Relaxed structures from a DFT study of interstitial N in HfZrO4 (Pc); polar orthorhombic phase, Hf and Zr in alternate (001) planes

They can include metastable forms, forms that only their symmetry keeps from distorting, and reference structures, such as a clean host or a free molecule. Many lattices were held, and may come from another functional. Learned potentials proposed many of the starting structures, and made any amorphous part.

A supercell with the defect (24 Hf, 1 N, 96 O and 24 Zr atoms, charge +1), relaxed in r2SCAN:
145
Lattice="-5.2731 -10.1022 5.0861 -5.25 5.0511 -10.1482 5.2808 -5.0511 -10.1641" pbc="T T T"
Zr -0.121 -1.165 -17.791
O -1.403 -4.866 -16.471
O -1.366 0.202 -16.501
O -0.706 -2.196 -15.967
Hf -2.474 -6.234 -15.22
Hf 0.183 -3.882 -15.232
Hf -2.416 -1.177 -15.229
O -1.189 -4.88 -13.955
O -3.817 -0.205 -13.967
O -1.188 0.216 -13.986
O -3.803 -5.217 -13.899
N -5.423 -7.621 -13.815
O -2.03 -7.228 -13.392
O -4.567 -2.909 -13.366
O 0.696 -2.882 -13.43
O -1.912 -2.151 -13.432
Zr -0.142 -6.235 -12.683
Zr -2.727 -3.831 -12.66
Zr 2.483 -3.844 -12.72
Zr -0.131 -1.162 -12.715
Zr -2.762 1.18 -12.683
Zr -2.711 -8.96 -12.625
O -4.777 -8.041 -12.637
Zr -5.357 -5.994 -12.484
O 3.837 -4.932 -11.488
O -3.99 -10.337 -11.411
O -1.363 -9.923 -11.406
O 1.234 -5.244 -11.416
O -1.369 -4.855 -11.394
O -4.015 -0.179 -11.407
O -1.367 0.197 -11.418
O -3.945 -5.168 -11.307
O -0.701 -7.244 -10.861
O 1.91 -2.857 -10.884
O -0.708 -2.193 -10.888
O -3.335 2.183 -10.851
O -3.335 -2.814 -10.843
O -5.964 -2.166 -10.824
O -3.257 -7.958 -10.714
O -5.945 -7.093 -10.637
Hf -2.46 -11.289 -10.171
Hf -5.065 -8.887 -10.179
Hf 0.193 -8.939 -10.154
Hf 2.805 -6.269 -10.179
Hf 0.195 -3.871 -10.168
Hf -5.071 1.174 -10.151
Hf -2.411 -6.21 -10.105
Hf -5.058 -3.804 -10.059
Hf -2.422 -1.15 -10.141
O 4.044 -4.919 -8.964
O -3.85 -10.29 -8.9
O -1.213 -9.906 -8.901
O 1.408 -5.295 -8.898
O -1.173 -4.851 -8.866
O -3.818 -0.178 -8.874
O -6.457 0.203 -8.869
O -1.174 0.198 -8.89
O -3.815 -5.226 -8.836
O -6.469 -4.822 -8.846
O -1.948 -12.273 -8.408
O 0.825 -2.859 -8.367
O -1.887 -2.183 -8.35
O -4.552 2.212 -8.367
O -4.586 -7.952 -8.29
O 0.692 -7.957 -8.334
O -7.243 -7.178 -8.261
O -1.928 -7.196 -8.294
O 3.322 -7.227 -8.344
O -4.543 -2.856 -8.293
O -7.199 -2.16 -8.324
Zr -0.157 -11.282 -7.648
Zr -2.794 -8.914 -7.641
Zr 2.484 -8.917 -7.602
Zr -0.156 -6.268 -7.601
Zr -5.419 -6.23 -7.6
Zr 2.439 -4.001 -7.616
Zr -8.042 -3.861 -7.6
Zr -2.76 -3.865 -7.575
Zr -5.43 -1.159 -7.587
Zr -0.133 -1.185 -7.616
Zr -2.774 1.194 -7.606
O -9.286 -5.315 -6.374
O -4.006 -10.304 -6.338
O 1.207 -10.309 -6.304
O -1.398 -9.906 -6.345
O 1.249 -5.259 -6.338
O -4.037 -5.244 -6.307
O -6.678 -4.85 -6.299
O -1.39 -4.873 -6.316
O -4.047 -0.191 -6.322
O -1.401 0.174 -6.349
O -0.845 -12.378 -5.994
O -3.342 -7.922 -5.778
O 1.908 -7.914 -5.77
O -5.987 -7.23 -5.751
O -0.708 -7.25 -5.76
O -8.703 -2.862 -5.755
O -3.362 -2.856 -5.772
O 1.944 -2.857 -5.836
O -6.026 -2.2 -5.764
O -0.714 -2.211 -5.803
O -3.361 2.17 -5.788
Hf 0.075 -14.08 -5.296
Hf -2.45 -11.241 -5.152
Hf -5.08 -8.92 -5.088
Hf 0.181 -8.934 -5.05
Hf -7.734 -6.213 -5.059
Hf -2.452 -6.233 -5.066
Hf -5.096 -3.879 -5.065
Hf 0.185 -3.89 -5.081
Hf -2.46 -1.167 -5.083
O -3.808 -10.338 -3.81
O -1.24 -9.936 -3.81
O -3.834 -5.247 -3.799
O -9.135 -5.073 -3.836
O -6.465 -4.866 -3.786
O -1.195 -4.864 -3.808
O -3.836 -0.189 -3.806
O -1.206 0.18 -3.836
O -1.635 -12.481 -3.335
O -4.577 -7.953 -3.272
O 0.707 -2.898 -3.305
O -1.949 -2.188 -3.289
O -7.231 -7.187 -3.238
O -1.937 -7.215 -3.249
O -4.603 -2.89 -3.247
Zr -0.167 -1.226 -2.594
Zr -2.809 -8.905 -2.545
Zr -5.407 -6.246 -2.533
Zr -0.146 -6.231 -2.528
Zr -2.789 -3.884 -2.537
O -4.041 -10.286 -1.254
O -1.41 -4.864 -1.254
O -1.421 -9.848 -1.221
O -4.042 -5.252 -1.245
O -3.367 -7.893 -0.722
O -6.004 -7.256 -0.73
O -3.367 -2.883 -0.715
O -0.734 -2.214 -0.741
Hf -5.096 -8.926 -0.002
Hf -2.462 -6.219 0.005
Hf -2.482 -11.275 0.052
O -3.858 -10.271 1.266
O -3.839 -5.239 1.278
O -4.58 -7.936 1.808
